Relaxed point defects in Zr5Ge3 (Pnma)

Each is one defect in a periodic cell, named by the atoms that it adds and removes. Nearby atoms may have rearranged, and its site needn't be the most stable one. Unless it was free, the lattice is the bulk crystal's, which may come from another functional.

One Zr vacancy (Ge24Zr39), relaxed in r2SCAN:
63
Lattice="0 -8.3482 -7.2473 10.6577 0 7.2473 21.3155 -16.6964 14.4946" pbc="T T T"
Zr 4.636 -8.781 -2.273
Ge 7.192 -8.414 -0.472
Zr 5.358 -6.261 -0.192
Ge 3.461 -4.252 0.443
Ge 10.919 -10.391 0.665
Zr 8.4 -6.261 1.133
Zr 8.26 -10.44 1.222
Zr 11.345 -12.939 1.354
Zr 11.286 -7.89 1.552
Zr 6.014 -4.596 2.25
Zr 13.581 -10.451 2.397
Zr 13.783 -14.609 2.474
Ge 5.58 -2.087 2.932
Ge 8.797 -8.325 3.137
Ge 8.797 -4.197 3.137
Zr 10.644 -10.48 3.447
Ge 12.534 -12.482 4.098
Ge 12.52 -8.419 4.095
Ge 15.763 -14.609 4.297
Zr 7.54 -2.08 4.745
Zr 7.812 -6.261 4.761
Zr 15.294 -17.115 4.989
Zr 15.294 -12.104 4.989
Zr 9.993 -8.759 5.811
Zr 9.993 -3.763 5.811
Zr 12.991 -6.261 5.958
Zr 12.876 -10.424 6.096
Ge 10.38 -6.261 6.516
Ge 17.858 -16.748 6.766
Ge 17.858 -12.471 6.766
Zr 15.995 -14.609 7.07
Zr 15.966 -10.441 7.416
Ge 14.098 -12.576 7.722
Ge 14.118 -8.271 7.691
Ge 21.577 -18.827 7.913
Zr 19.107 -14.609 8.353
Zr 18.918 -18.779 8.47
Zr 22.003 -16.28 8.601
Zr 21.944 -21.329 8.8
Zr 16.68 -12.954 9.495
Zr 16.672 -7.926 9.497
Zr 24.239 -18.768 9.645
Zr 24.458 -22.958 9.732
Ge 16.237 -10.436 10.179
Ge 19.449 -16.626 10.398
Ge 19.449 -12.593 10.398
Zr 21.302 -18.739 10.694
Zr 21.331 -14.609 11.064
Ge 23.178 -20.799 11.342
Ge 23.192 -16.737 11.345
Ge 26.397 -22.958 11.555
Zr 18.198 -10.442 11.992
Zr 18.388 -14.609 12.099
Zr 25.952 -20.438 12.221
Zr 20.62 -17.105 13.131
Zr 20.62 -12.113 13.131
Zr 23.533 -18.795 13.344
Zr 23.707 -14.609 13.287
Ge 21.086 -14.609 13.904
Ge 28.507 -20.805 14.023
Zr 26.623 -18.777 14.663
Ge 24.756 -16.643 14.969
Zr 27.338 -16.265 16.743

One Ge vacancy (Ge23Zr40, net moment 1.1 μB), relaxed in r2SCAN:
63
Lattice="0 -8.3482 -7.2473 10.6577 0 7.2473 21.3155 -16.6964 14.4946" pbc="T T T"
Zr 4.662 -8.541 -2.31
Ge 7.188 -8.367 -0.502
Zr 5.335 -6.261 -0.193
Ge 3.452 -4.249 0.472
Ge 10.927 -10.419 0.684
Zr 8.457 -6.261 1.139
Zr 8.252 -10.42 1.215
Zr 11.32 -12.947 1.377
Zr 11.387 -7.905 1.38
Zr 6.01 -4.601 2.249
Zr 13.586 -10.422 2.386
Zr 13.758 -14.609 2.495
Ge 5.57 -2.071 2.941
Ge 8.779 -8.299 3.16
Ge 8.779 -4.223 3.16
Zr 10.648 -10.42 3.448
Zr 10.637 -6.261 3.8
Ge 12.525 -12.451 4.09
Ge 12.528 -8.367 4.1
Ge 15.719 -14.609 4.314
Zr 7.535 -2.056 4.747
Zr 7.719 -6.261 4.852
Zr 15.294 -17.143 4.986
Zr 15.294 -12.076 4.986
Zr 9.958 -8.785 5.886
Zr 9.958 -3.738 5.886
Zr 12.889 -10.399 6.096
Zr 12.948 -6.261 6.103
Ge 10.327 -6.261 6.573
Ge 17.834 -16.778 6.773
Ge 17.834 -12.44 6.773
Zr 16.003 -14.609 7.088
Zr 15.959 -10.395 7.385
Ge 14.132 -12.575 7.711
Ge 14.11 -8.274 7.719
Ge 21.585 -18.8 7.931
Zr 19.07 -14.609 8.412
Zr 18.91 -18.799 8.462
Zr 22.045 -21.313 8.627
Zr 21.978 -16.272 8.624
Zr 16.682 -12.969 9.52
Zr 16.667 -7.922 9.496
Zr 24.244 -18.797 9.634
Zr 24.543 -22.958 9.853
Ge 16.228 -10.451 10.188
Ge 19.464 -16.648 10.404
Ge 19.464 -12.57 10.404
Zr 21.305 -18.799 10.696
Zr 21.328 -14.609 11.07
Ge 23.186 -20.852 11.347
Ge 23.183 -16.768 11.338
Zr 18.333 -14.609 12.049
Zr 18.193 -10.467 11.994
Zr 25.978 -20.678 12.184
Zr 20.634 -17.119 13.127
Zr 20.634 -12.099 13.127
Zr 23.547 -18.82 13.343
Zr 23.734 -14.609 13.269
Ge 21.079 -14.609 13.826
Ge 28.503 -20.852 13.993
Zr 26.617 -18.824 14.632
Ge 24.79 -16.644 14.958
Zr 27.34 -16.25 16.768
